Relaxed structures from a DFT study of gaseous Mg(OEt)2; name: diethoxomagnesium

They can include metastable forms and fragments. An ion may have rearranged or come apart. Learned potentials proposed many of the starting structures.

The neutral form of Mg(OEt)2 (4 C, 10 H, 1 Mg and 2 O atoms, singlet), relaxed in ωB97X-D3(BJ):
17
pbc="F F F"
Mg -0.057 -0.032 -0.255
C 3.468 -1.715 -0.305
C 2.081 -2.332 -0.451
O 1.072 -1.38 -0.372
H 3.647 -0.972 -1.1
H 3.565 -1.206 0.668
H 4.256 -2.485 -0.37
H 1.942 -3.101 0.336
H 2.024 -2.869 -1.42
C -3.36 1.773 0.818
C -2.174 2.283 0.005
O -1.19 1.315 -0.151
H -3.034 1.462 1.824
H -4.13 2.554 0.932
H -3.822 0.903 0.323
H -1.752 3.179 0.504
H -2.535 2.624 -0.987

The cation of Mg(OEt)2 (4 C, 10 H, 1 Mg and 2 O atoms, charge +1, doublet), relaxed in ωB97X-D3(BJ):
17
pbc="F F F"
Mg 0.176 0.341 -0.419
C 3.372 -1.811 -0.306
C 1.917 -2.248 -0.303
O 1.04 -1.146 -0.343
H 3.608 -1.239 -1.218
H 3.595 -1.183 0.572
H 4.04 -2.687 -0.274
H 1.701 -2.843 0.603
H 1.714 -2.898 -1.173
C -3.142 1.474 0.763
C -2.209 2.384 0.006
O -1.016 1.89 -0.386
H -2.683 1.136 1.706
H -4.069 2.01 1.012
H -3.413 0.595 0.156
H -1.976 3.362 0.521
H -2.654 2.862 -0.916

The anion of Mg(OEt)2 (4 C, 10 H, 1 Mg and 2 O atoms, charge -1, doublet), relaxed in ωB97X-D3(BJ):
17
pbc="F F F"
Mg -1.34 -1.473 0.401
C 2.702 -1.029 0.196
C 1.566 -1.761 -0.53
O 0.349 -1.146 -0.344
H 2.761 0.017 -0.15
H 2.51 -1.012 1.283
H 3.68 -1.514 0.02
H 1.567 -2.822 -0.181
H 1.832 -1.81 -1.614
C -1.324 1.973 0.322
C -2.577 1.197 -0.106
O -2.612 -0.094 0.383
H -0.42 1.445 -0.025
H -1.319 3 -0.089
H -1.277 2.039 1.423
H -2.622 1.219 -1.222
H -3.474 1.771 0.232
